Relaxed structures from a DFT study of interstitial Si in ScAl7N8 (Cm)

They can include metastable forms and reference structures, such as a clean host or a free molecule. Learned potentials proposed many of the starting structures, and made any amorphous part.

A periodic cell (Al56N64Sc8Si, charge +2), relaxed in r2SCAN:
129
Lattice="-10.0372 -6.3218 -0.0035 10.0372 -6.3218 0.0035 0.0141 -6.3218 10.9645" pbc="T T T"
Sc -4.987 -9.484 0.017
Al 0.03 -9.48 0.041
N 1.961 -9.48 0.017
N -7.968 -6.318 0.003
N -3.028 -6.322 0.032
Al 5.08 -6.323 0.032
N 7.031 -6.317 0.015
N 1.996 -3.152 0.02
N -2.919 -3.147 0.015
Al 0.055 -3.145 0.05
Al -5.005 -6.32 0.053
Al 2.557 -11.065 0.938
Al -2.454 -11.047 0.937
Al -7.474 -7.888 0.942
Al 2.545 -7.889 0.938
Al 7.59 -7.909 0.945
Al 2.551 -4.756 0.937
Al -2.454 -4.714 0.95
N -0.575 -10.964 0.983
N -0.574 -7.968 0.969
Al -2.458 -7.921 0.953
N -5.593 -7.813 0.993
N 4.43 -7.812 0.966
N -5.597 -4.817 0.981
N 4.433 -4.838 0.968
N -0.563 -4.66 0.974
N -0.566 -1.669 0.99
N -3.082 -11.077 2.733
Al 0.052 -11.036 2.726
Al -4.952 -7.896 2.738
Al 0.03 -7.922 2.742
N 1.926 -7.932 2.74
Al 5.051 -7.889 2.722
N 6.965 -7.902 2.733
Al 5.044 -4.767 2.727
Al -4.953 -4.746 2.73
Al 0.034 -4.727 2.748
N 1.93 -4.715 2.744
Al 0.052 -1.604 2.73
N 1.957 -11.059 2.754
N -8.081 -7.912 2.751
N -3.051 -7.909 2.763
N -3.047 -4.758 2.753
N -0.615 -9.493 3.548
N -5.564 -6.32 3.509
N 4.34 -6.328 3.454
Al -2.485 -12.65 3.622
N -0.52 -12.641 3.644
Al 2.622 -12.649 3.564
Al -7.46 -9.485 3.646
Al -2.5 -9.512 3.639
Al 2.584 -9.482 3.648
Al 7.535 -9.482 3.624
Al 2.475 -6.326 3.587
N -0.606 -3.154 3.563
N -5.539 -9.487 3.656
N 4.505 -9.482 3.655
Al -2.426 -6.331 3.663
N -0.502 -6.325 3.664
N -3.213 -12.709 5.336
Al 0.348 -12.662 5.287
N 2.185 -12.69 5.436
Sc 4.785 -6.373 5.407
Sc -0.042 -15.753 5.497
N -7.987 -9.475 5.486
Al -4.977 -9.456 5.476
N -3.01 -9.526 5.516
Sc -0.028 -9.511 5.483
N 2.056 -9.489 5.468
Al 5.048 -9.509 5.494
N 7.021 -9.508 5.486
Sc -5.02 -6.322 5.47
N -2.935 -6.34 5.486
Al 0.067 -6.321 5.499
N 2.054 -6.322 5.494
Al 2.639 -14.266 6.426
Al -2.701 -14.207 6.368
Al 7.589 -11.099 6.425
Al -7.469 -11.033 6.424
Al 2.577 -11.043 6.424
Al 2.545 -7.951 6.435
Al -2.447 -7.9 6.436
N -0.547 -4.814 6.45
N -0.608 -13.952 6.484
N -0.055 -11.285 6.519
Al -3.054 -11.17 6.487
N -5.516 -10.958 6.479
N 4.461 -10.975 6.475
N -5.544 -8.008 6.48
N 4.434 -8.046 6.486
N -0.548 -7.817 6.464
Si -1.18 -12.412 7.168
N -3.101 -14.236 8.238
N 1.973 -14.186 8.225
Al -9.977 -11.087 8.214
N -8.064 -11.068 8.234
Al 5.077 -11.04 8.233
N 6.99 -11.042 8.231
Al -4.946 -7.916 8.241
N -3.042 -7.907 8.245
Al 0.058 -7.857 8.228
N 1.963 -7.894 8.249
Al 5.027 -7.919 8.241
Al 0.134 -14.282 8.268
N 2.12 -11.051 8.303
Al -5.118 -11.002 8.313
Al 0.313 -10.91 8.341
N -3.259 -10.954 8.383
N -0.631 -12.576 8.863
N -0.599 -6.305 9.02
Al -2.437 -15.803 9.132
N -0.503 -15.794 9.129
Al -2.699 -12.598 9.144
Al 7.549 -12.631 9.125
N 4.46 -9.474 9.057
N -5.694 -9.422 9.055
Al 2.502 -15.789 9.151
N -5.547 -12.65 9.164
Al -7.458 -12.648 9.151
Al 2.666 -12.645 9.173
N 4.554 -12.645 9.151
Al -2.433 -9.456 9.163
N -0.493 -9.459 9.151
Al 2.609 -9.441 9.17
Sc -0.031 -12.636 10.915
Sc 0.014 -18.96 10.963
N -2.904 -15.799 10.956
N 2.04 -12.645 10.953
Sc -4.98 -9.473 10.956

A periodic cell (Al56N64Sc8Si, charge +4), relaxed in r2SCAN:
129
Lattice="-10.0372 -6.3218 -0.0035 10.0372 -6.3218 0.0035 0.0141 -6.3218 10.9645" pbc="T T T"
N -2.949 -9.505 0.01
Al 0.049 -9.491 -0.001
N 1.988 -9.515 0.019
N -8.243 -6.408 0.018
N -3.036 -6.361 0.006
Al -4.944 -6.337 0.022
Sc 0.03 -6.326 0.026
N 2.105 -6.323 0.008
Al 5.011 -6.331 0.022
N 6.945 -6.298 0.011
Sc -5.007 -3.197 0.022
N -2.842 -3.152 0.032
Sc 4.979 -3.174 0.023
Si -0.065 -12.534 0.051
Al -0.989 -3.22 0.108
N -0.568 -1.46 0.827
Al -2.522 -11.058 0.941
N -0.541 -11.143 0.889
Al 2.522 -11.067 0.971
Al -2.457 -7.959 0.954
N -0.567 -8.035 0.975
Al 2.565 -7.908 0.957
N -5.497 -7.769 1.037
N 4.464 -7.847 0.988
Al 7.42 -7.769 1.002
N -5.641 -4.877 0.974
N 4.499 -4.868 1.023
Al 2.637 -4.791 0.977
N -0.691 -4.699 1.044
Al -7.292 -7.862 1.137
Al -2.572 -4.896 1.056
Al -9.993 -7.9 2.739
Al 0.04 -7.934 2.741
N 1.942 -4.73 2.744
Al -4.957 -11.101 2.774
N -3.044 -11.098 2.757
Al 0.04 -11.09 2.752
N 1.934 -11.075 2.757
N -8.101 -7.933 2.782
Al -4.924 -7.892 2.803
N -3.036 -7.899 2.774
N 1.946 -7.927 2.757
Al 5.021 -7.893 2.779
N 6.945 -7.884 2.78
Al -5.045 -4.783 2.778
N -3.141 -4.778 2.802
Al 0.043 -4.721 2.758
N -0.612 -9.524 3.496
N -0.641 -3.136 3.483
Al -2.494 -9.504 3.639
Al 7.509 -9.491 3.648
N -5.666 -6.35 3.557
Al 2.512 -6.333 3.645
N 4.391 -6.33 3.566
N -0.514 -12.66 3.658
Al 2.504 -12.655 3.681
Al -2.43 -12.648 3.687
Al -7.442 -9.511 3.682
N -5.524 -9.497 3.668
Al 2.574 -9.488 3.665
N 4.486 -9.494 3.678
Al -2.432 -6.335 3.682
N -0.513 -6.319 3.658
Sc -0.018 -9.502 5.447
N -2.937 -12.657 5.494
Al 0.047 -12.655 5.525
N 1.99 -12.662 5.512
N -7.99 -9.502 5.484
Al -4.978 -9.507 5.515
N -3.017 -9.504 5.497
N 2.05 -9.5 5.492
Al 5.068 -9.498 5.525
N 7.035 -9.492 5.509
Sc -5.026 -6.335 5.481
N -2.955 -6.317 5.483
Al 0.054 -6.308 5.486
N 1.987 -6.341 5.514
Sc 5.021 -6.341 5.495
Sc -0.025 -3.176 5.467
Al 2.559 -14.263 6.43
Al -2.431 -14.218 6.429
Al -7.484 -11.057 6.419
Al -2.454 -11.098 6.42
Al 2.569 -11.078 6.402
Al 7.602 -11.092 6.431
Al -2.508 -7.89 6.378
Al 2.558 -7.935 6.399
N -0.622 -7.794 6.411
N -0.55 -14.146 6.479
N -0.565 -11.15 6.494
N -5.604 -10.989 6.48
N 4.45 -10.986 6.478
N -5.587 -8.018 6.474
N 4.425 -8.011 6.498
N -0.548 -4.868 6.524
Al -0.128 -7.823 8.108
Al -4.907 -14.237 8.213
N -3.025 -14.226 8.239
Al 0.059 -14.21 8.239
N 1.967 -14.23 8.25
Al -4.992 -11.066 8.225
N -3.082 -11.078 8.238
Al 0.073 -11.097 8.239
N 1.976 -11.106 8.232
Al 5.159 -11.103 8.198
N 7.051 -11.082 8.249
Al -4.986 -7.918 8.223
N -3.038 -7.888 8.229
Al 0.062 -17.369 8.271
N -8.079 -11.082 8.254
N 1.896 -7.952 8.317
Al 2.812 -9.642 8.971
Al -2.542 -9.49 9.028
N 4.601 -9.518 8.98
Al -2.428 -15.804 9.149
Al 2.546 -15.802 9.134
Al -2.46 -12.656 9.126
Al 2.611 -12.679 9.14
N 4.526 -12.651 9.137
Al -7.424 -12.596 9.104
N -0.579 -12.631 9.06
N -5.59 -9.492 9.054
N -0.507 -15.806 9.157
N -5.554 -12.669 9.171
Al 7.519 -12.638 9.177
N -0.562 -9.43 9.197
N -0.519 -6.338 9.307
Sc 1.045 -8.316 10.218
N 2.438 -9.456 10.953

A periodic cell (Al56N64Sc8Si), relaxed in r2SCAN:
129
Lattice="-10.0372 -6.3218 -0.0035 10.0372 -6.3218 0.0035 0.0141 -6.3218 10.9645" pbc="T T T"
Al 0.051 -9.535 0.012
N 1.998 -9.492 0.034
Sc 4.988 -9.469 0.015
N -7.96 -6.338 0.017
Al -4.978 -6.333 0.033
N -3.021 -6.329 0.012
Sc -0.059 -6.331 0.022
N 2.028 -6.328 0.017
N 6.982 -6.334 0.027
N 1.998 -3.177 0.04
Sc 4.993 -3.194 0.018
Al 0.052 -3.148 0.025
Sc -10.019 -6.362 0.056
Al 5.035 -6.328 0.05
Al 2.548 -11.091 0.945
N -0.609 -8.09 0.873
Al -2.475 -7.977 0.879
Al -2.474 -4.681 0.881
N -0.605 -4.585 0.902
Al -2.467 -11.072 0.953
N -0.578 -11.018 0.968
Al -7.492 -7.905 0.954
Al 2.521 -7.882 0.972
Al 7.555 -7.917 0.958
N -5.629 -7.819 0.97
N 4.402 -7.807 1.018
N 4.403 -4.854 1.024
N -5.628 -4.845 0.96
Al 2.523 -4.783 0.983
N -0.598 -1.699 1.022
Al -0.046 -8.059 2.619
N -3.201 -8 2.643
N -3.221 -4.637 2.645
Al 0.06 -11.156 2.725
Al 4.943 -11.03 2.726
Al -5.067 -7.958 2.727
Al -0.042 -4.707 2.658
N -3.093 -11.095 2.763
N 1.975 -11.086 2.765
N -8.089 -7.944 2.777
N 1.867 -7.912 2.784
Al 5.028 -7.876 2.773
N 6.935 -7.883 2.768
N 1.869 -4.766 2.803
Al 5.045 -4.788 2.775
Al 0.023 -1.642 2.774
N -0.926 -6.32 2.945
Al -2.768 -6.302 3.246
N -0.618 -9.645 3.424
Al -2.473 -9.478 3.63
Al 7.505 -9.479 3.63
N -5.586 -6.337 3.563
N 4.356 -6.333 3.582
N -0.655 -3.203 3.558
N -0.525 -12.703 3.668
Al 2.534 -12.668 3.67
Al -2.446 -12.648 3.669
Al -7.475 -9.522 3.686
N -5.571 -9.521 3.683
Al 2.534 -9.479 3.685
N 4.451 -9.466 3.685
Al 2.466 -6.34 3.714
Si -0.938 -6.902 4.596
N -2.682 -6.338 5.302
Sc -0.069 -9.316 5.399
N -2.967 -12.649 5.49
Al 0.036 -12.613 5.513
N 1.989 -12.638 5.5
Sc -10.007 -9.489 5.491
N -7.935 -9.476 5.52
Al -4.941 -9.461 5.51
N -3.005 -9.488 5.502
N 2.048 -9.464 5.507
Al 5.079 -9.512 5.514
N 7.036 -9.51 5.494
Sc -4.864 -6.319 5.471
Sc 4.978 -6.323 5.522
N 2.228 -6.301 5.669
Al 0.414 -6.225 6.143
Al -2.45 -14.21 6.422
Al 2.583 -14.203 6.431
Al -2.439 -11.084 6.421
N -0.559 -11.093 6.436
Al 7.685 -11.058 6.433
Al 2.553 -11.048 6.42
N -0.564 -14.122 6.465
Al -7.354 -10.969 6.512
N 4.461 -11.015 6.452
N -5.507 -10.918 6.511
Al 2.644 -7.983 6.503
N 4.509 -8.046 6.504
N -5.555 -7.947 6.452
Al -2.385 -7.946 6.462
N -0.5 -4.707 6.683
N -0.53 -7.776 6.758
N -3.037 -14.25 8.243
Al 0.052 -14.193 8.232
N 1.968 -14.208 8.244
Al 0.046 -11.056 8.208
N 1.961 -11.073 8.241
Al 5.068 -11.068 8.225
N 6.982 -11.082 8.208
N -3.028 -11.042 8.248
Al -4.974 -7.903 8.236
N -3.072 -7.897 8.23
Al -4.934 -14.262 8.254
N -8.046 -11.075 8.294
Al -4.921 -11.031 8.262
N 2 -7.892 8.307
Al 0.082 -17.337 8.402
Al 0.096 -7.908 8.42
N -0.59 -12.625 9.02
N -5.619 -9.467 9.031
N 4.426 -9.508 9.034
Al -2.421 -15.826 9.131
N -5.489 -12.646 9.146
Al -2.47 -12.646 9.116
Al 7.557 -12.645 9.147
Al -2.417 -9.467 9.14
N -0.587 -6.292 9.122
N -0.508 -15.763 9.182
Al 2.543 -15.782 9.153
Al -7.397 -12.647 9.18
Al 2.575 -12.637 9.16
N 4.498 -12.643 9.165
N -0.504 -9.495 9.191
Al 2.547 -9.507 9.153
N -2.969 -15.863 10.929
N -2.975 -9.447 10.932

A periodic cell (Al56N64Sc8Si, charge -2), relaxed in r2SCAN:
129
Lattice="-10.0372 -6.3218 -0.0035 10.0372 -6.3218 0.0035 0.0141 -6.3218 10.9645" pbc="T T T"
Sc -4.947 -9.355 0.019
Al 5.022 -6.322 0.009
Sc -4.945 -3.289 0.019
Al -5.57 -6.321 0.086
Sc -0.32 -6.321 0.067
Al -2.454 -11.121 0.926
Al 2.506 -7.889 0.895
N 4.424 -7.851 0.933
Al 7.584 -7.843 0.93
Al 2.505 -4.756 0.895
N 4.423 -4.793 0.933
N -0.556 -11.044 0.974
Al 2.419 -11.014 0.991
N -0.431 -8.186 0.993
Al -7.618 -7.952 0.987
N -0.431 -4.457 0.994
N -0.555 -1.598 0.974
Al -2.316 -8.148 1.111
N -5.818 -7.876 1.102
N -5.818 -4.767 1.102
Al -2.316 -4.494 1.111
N -2.127 -6.322 1.305
N -3.09 -11.111 2.734
Al 0.075 -7.952 2.732
Al 5.021 -7.888 2.706
N 6.947 -7.854 2.738
Al 5.021 -4.756 2.706
Al 0.075 -4.692 2.733
Al -0.014 -11.057 2.756
N 1.868 -11.044 2.806
Al 4.995 -11.046 2.776
N -3.185 -8.068 2.827
N -8.169 -7.921 2.802
Al -5.043 -7.919 2.772
N 1.966 -7.929 2.751
Al 10.023 -7.908 2.76
N 1.966 -4.715 2.751
N -3.186 -4.574 2.826
Al -2.435 -6.321 3.298
N -0.657 -9.497 3.55
N 4.388 -6.322 3.514
Al -2.462 -12.643 3.645
Al 2.488 -12.644 3.648
N -5.671 -6.321 3.556
N -0.489 -6.322 3.596
Al 2.508 -6.322 3.615
N -0.657 -3.146 3.55
N -0.555 -12.643 3.672
Al -7.466 -9.49 3.659
N -5.579 -9.52 3.684
Al -2.542 -9.544 3.676
Al 2.572 -9.476 3.663
N 4.459 -9.445 3.688
Al 7.495 -9.421 3.68
N -2.922 -6.322 5.371
Al -0.005 -6.322 5.443
N -2.956 -12.644 5.458
Al 0.04 -12.644 5.502
N 1.985 -12.643 5.504
N -7.966 -9.481 5.48
Al -4.993 -9.496 5.508
N -3.049 -9.498 5.493
Sc 0.006 -9.481 5.46
N 2.071 -9.484 5.483
Al 5.044 -9.469 5.512
N 6.989 -9.467 5.496
Sc -4.967 -6.321 5.456
N 1.977 -6.322 5.472
Sc 5.004 -6.322 5.457
Sc 0.006 -3.163 5.461
Al -2.454 -14.227 6.365
Al 2.581 -14.237 6.417
N -0.57 -14.137 6.443
N -0.57 -11.151 6.443
Al -7.489 -11.055 6.403
Al -2.454 -11.06 6.365
Al 2.581 -11.05 6.417
Al 7.558 -11.095 6.366
Al -2.479 -7.87 6.363
Al 2.549 -7.91 6.406
N -0.594 -7.805 6.422
N -0.594 -4.84 6.422
N -5.612 -10.981 6.464
N 4.458 -10.97 6.463
N -5.579 -7.995 6.459
N 4.426 -7.984 6.467
N -3.059 -14.264 8.122
N -3.059 -11.024 8.122
Al -4.966 -14.214 8.225
Al 0.097 -14.227 8.198
N 1.99 -14.234 8.22
N -8.128 -11.066 8.197
Al -4.967 -11.073 8.225
Al 0.097 -11.061 8.198
N 1.99 -11.054 8.22
N 6.965 -11.054 8.202
Al 5.055 -11.039 8.236
Al -4.982 -7.926 8.232
N -3.072 -7.912 8.198
Al 0.008 -7.886 8.175
N 1.909 -7.9 8.201
Al 0.008 -4.758 8.175
Al -2.336 -12.644 8.83
N -0.48 -12.644 8.931
Al -7.516 -12.644 9.046
N -5.602 -9.507 9.04
N 4.436 -9.458 9.044
N -0.628 -6.322 8.983
Al -2.428 -15.794 9.117
N -0.513 -15.815 9.089
Al 2.55 -15.825 9.109
N -5.655 -12.643 9.066
N 4.481 -12.643 9.131
Al 7.521 -12.644 9.094
Al -2.428 -9.493 9.117
N -0.514 -9.472 9.089
Al 2.55 -9.463 9.109
Al 2.539 -12.644 9.165
Al 0.07 -15.879 10.922
N 1.978 -15.826 10.922
N -7.89 -12.644 10.939
Si -3.267 -12.641 10.886
N 6.997 -12.643 10.944
N 1.978 -9.462 10.923
Al 0.069 -9.408 10.923
Sc 0.054 -6.322 10.901
N -2.862 -15.917 10.956
N 1.984 -12.644 10.963
N -2.861 -9.368 10.956

A periodic cell (Al56N64Sc8Si, charge -1, atomic moments summing to 0.4 μB), relaxed in r2SCAN:
129
Lattice="-10.0372 -6.3218 -0.0035 10.0372 -6.3218 0.0035 0.0141 -6.3218 10.9645" pbc="T T T"
N -2.869 -9.484 0
Sc -4.967 -9.342 0.01
Sc -0.179 -6.319 0.043
Al 5.035 -6.32 0.008
Sc -4.968 -3.297 0.009
N -2.87 -3.157 -0.001
Al -5.744 -6.321 0.097
N -2.213 -6.321 0.725
Al -2.453 -11.075 0.909
Al 2.54 -7.889 0.907
N 4.452 -7.852 0.932
Al 7.584 -7.886 0.911
Al 2.538 -4.756 0.906
N 4.449 -4.788 0.931
N -0.552 -11.017 0.963
Al 2.41 -10.979 1.011
N -0.398 -8.134 1.033
Al -7.628 -7.982 1.008
N -0.401 -4.506 1.034
N -0.552 -1.624 0.964
Al -2.262 -8.075 1.125
N -5.827 -7.892 1.127
N -5.825 -4.749 1.124
Al -2.265 -4.565 1.125
N -3.075 -11.076 2.718
Al 5.042 -7.895 2.705
N 6.964 -7.885 2.722
Al 5.041 -4.744 2.704
Al 5.027 -11.071 2.773
Al -0.017 -11.048 2.758
N 1.866 -11.041 2.813
N -8.171 -7.922 2.81
Al -5.01 -7.89 2.771
N -3.112 -7.949 2.808
Al 0.111 -7.943 2.768
N 1.999 -7.921 2.764
Al 10.021 -7.912 2.761
N -3.113 -4.691 2.808
Al 0.109 -4.697 2.768
N 1.999 -4.719 2.765
N 4.426 -6.319 3.512
Al -2.458 -12.641 3.615
Al 2.493 -12.642 3.645
N -0.647 -9.483 3.551
N -5.658 -6.319 3.568
Al -2.435 -6.32 3.58
N -0.499 -6.321 3.622
Al 2.549 -6.321 3.629
N -0.647 -3.156 3.551
N -0.554 -12.641 3.656
Al -7.438 -9.479 3.664
N -5.54 -9.494 3.673
Al -2.529 -9.501 3.652
Al 2.598 -9.482 3.663
N 4.496 -9.468 3.676
Al 7.508 -9.461 3.656
N -2.943 -12.641 5.427
N -2.941 -6.32 5.439
Al 0.052 -12.642 5.486
N 2.001 -12.641 5.5
N -7.955 -9.474 5.477
Al -4.984 -9.487 5.503
N -3.042 -9.466 5.46
Sc 0.021 -9.474 5.461
N 2.083 -9.486 5.476
Al 5.054 -9.475 5.506
N 6.997 -9.496 5.465
Sc -5.005 -6.32 5.486
Al 0.024 -6.319 5.476
N 1.987 -6.322 5.48
Sc 5.019 -6.319 5.46
Sc 0.021 -3.167 5.462
Al -2.442 -14.244 6.306
Al -2.442 -11.038 6.306
Al 2.577 -14.234 6.424
N -0.56 -14.134 6.431
N -0.56 -11.149 6.43
Al 7.563 -11.08 6.399
Al -7.477 -11.047 6.4
N -5.607 -10.97 6.442
Al 2.577 -11.046 6.423
N 4.431 -7.991 6.443
Al -2.473 -7.883 6.394
Al 2.56 -7.918 6.406
N -0.593 -7.803 6.434
N -0.594 -4.836 6.435
N 4.456 -10.961 6.475
N -5.581 -8 6.471
N -3.058 -14.311 8.043
N -3.057 -10.972 8.043
Al -4.973 -14.216 8.204
Al 0.081 -14.213 8.197
N 1.978 -14.217 8.226
Al -4.972 -11.068 8.205
Al 0.081 -11.07 8.196
N 1.977 -11.064 8.224
N -8.142 -11.05 8.189
Al 5.06 -11.032 8.244
N 6.972 -11.048 8.225
Al -4.976 -7.93 8.239
N -3.064 -7.914 8.219
Al 0.004 -7.895 8.188
N 1.896 -7.913 8.197
Al 0.004 -4.746 8.189
Al -2.399 -12.641 8.681
Al -7.54 -12.641 9.003
N -5.704 -12.641 8.994
N -0.55 -12.641 8.954
N -5.613 -9.508 9.033
N 4.425 -9.454 9.037
N -0.613 -6.321 9.005
Al -2.425 -15.776 9.102
N -0.515 -15.797 9.103
Al 2.54 -15.817 9.105
N 4.501 -12.643 9.127
Al 7.532 -12.643 9.102
Al -2.425 -9.506 9.101
N -0.514 -9.486 9.104
Al 2.541 -9.469 9.107
Al 2.573 -12.639 9.155
Si -3.531 -12.643 10.606
Al 0.071 -15.843 10.937
N 1.979 -15.806 10.926
Sc -9.966 -12.642 10.916
N -7.847 -12.641 10.943
N 1.979 -9.478 10.929
Al 0.071 -9.442 10.938
N 2.045 -12.645 10.962
N 7.015 -12.641 10.95

A periodic cell (Al56N64Sc8Si, charge +1, atomic moments summing to 0.5 μB), relaxed in r2SCAN:
129
Lattice="-10.0372 -6.3218 -0.0035 10.0372 -6.3218 0.0035 0.0141 -6.3218 10.9645" pbc="T T T"
N -2.962 -9.461 0
Al 0.049 -9.478 0.009
N 2.038 -9.483 0.01
N -8.005 -6.325 0.005
Al -4.992 -6.344 -0.002
N -3.027 -6.277 0.033
Sc -0.042 -6.262 0.039
Al 5.031 -6.294 0.017
N 7.009 -6.3 0.005
Sc -0.06 -0.058 0.027
Al 2.547 -11.089 0.944
Al -2.473 -11.025 0.935
Al -7.416 -7.855 0.948
Al 7.35 -7.926 0.883
Al 2.517 -4.754 0.949
N -0.568 -10.985 0.962
N -0.566 -7.989 0.968
Al -2.464 -7.905 0.951
N -5.563 -7.788 1.002
Al 2.523 -7.85 0.952
N 4.407 -7.757 1.004
N -5.539 -4.844 0.995
N 4.435 -4.829 0.982
Al -3.052 -4.626 1
N -0.637 -1.874 0.986
N 0.103 -4.497 1.097
Si -1.142 -3.477 1.67
N -3.073 -11.082 2.74
Al 0.037 -11.04 2.731
N -8.101 -7.949 2.745
Al 0.032 -7.946 2.735
N 6.913 -7.896 2.741
Al 5.04 -4.764 2.746
Al 0.083 -14.174 2.785
N 1.952 -11.06 2.753
Al 4.902 -11.118 2.83
Al -4.964 -7.888 2.758
N -3.069 -7.896 2.755
N 1.945 -7.911 2.765
Al 5.015 -7.888 2.75
N 2.181 -4.763 2.822
N -3.282 -4.83 2.898
Al 0.357 -4.838 3.076
N -0.74 -3.179 3.355
N -0.62 -9.503 3.528
Al -2.462 -12.646 3.639
N -0.526 -12.645 3.637
Al -2.51 -9.492 3.633
N -5.717 -6.38 3.563
N -0.541 -6.388 3.633
N 4.467 -6.341 3.579
Al 2.477 -12.665 3.667
Al -7.378 -9.491 3.707
N -5.486 -9.474 3.67
Al 2.556 -9.477 3.67
N 4.465 -9.473 3.683
Al 7.33 -9.513 3.673
Al 2.615 -6.368 3.689
Al -2.449 -6.343 3.666
Sc 0.006 -3.252 5.402
Al 0.024 -12.657 5.522
Sc -4.981 -12.649 5.504
N -2.912 -12.65 5.47
N 1.962 -12.643 5.498
N -7.946 -9.465 5.499
Al -4.953 -9.471 5.515
N -2.997 -9.478 5.494
Sc -0.008 -9.47 5.474
N 2.064 -9.486 5.487
Al 5.029 -9.484 5.537
N 6.992 -9.481 5.521
Sc -4.996 -6.323 5.464
N -2.929 -6.326 5.487
Al 0.07 -6.269 5.489
N 2.031 -6.336 5.507
Al -2.431 -14.213 6.426
N -0.561 -14.163 6.441
Al 2.558 -14.227 6.428
Al -2.448 -11.076 6.416
Al 2.55 -11.059 6.417
Al 7.577 -11.085 6.439
Al -7.462 -11.047 6.415
Al -2.433 -7.876 6.416
Al 2.564 -7.917 6.427
N -0.569 -11.154 6.462
N -5.577 -10.966 6.453
N 4.433 -10.985 6.466
N -5.587 -7.976 6.452
N 4.444 -7.996 6.482
N -0.55 -7.781 6.456
N -0.593 -4.829 6.506
Al -4.943 -14.23 8.217
N -3.042 -14.214 8.241
Al 0.03 -14.201 8.213
N 1.93 -14.189 8.226
Al -10.003 -11.077 8.24
N -8.102 -11.09 8.224
Al 0.055 -11.089 8.209
N 1.961 -11.065 8.235
Al 5.081 -11.06 8.215
Al -4.982 -11.035 8.211
N -3.071 -11.048 8.219
N 6.981 -11.049 8.245
Al -4.974 -7.911 8.204
N -3.059 -7.9 8.21
Al 0.053 -7.87 8.2
N 1.958 -7.889 8.234
N -5.692 -9.474 8.933
N -0.603 -12.627 9.049
Al 2.628 -9.47 9.037
N 4.479 -9.482 8.988
Al -2.427 -15.795 9.144
N -0.504 -15.798 9.148
Al 2.477 -15.797 9.065
Al -7.46 -12.642 9.129
N -5.536 -12.64 9.139
Al -2.486 -12.615 9.124
Al 2.583 -12.644 9.134
N 4.507 -12.644 9.14
Al 7.541 -12.642 9.111
Al -2.477 -9.472 9.111
N -0.513 -9.484 9.129
N -0.6 -6.332 9.061
Al 0.375 -9.451 10.772
N -3.227 -9.405 10.817
Sc 4.78 -15.75 10.893
N 2.052 -12.644 10.944
N 2.213 -9.413 10.901
Sc 4.998 -9.481 10.958
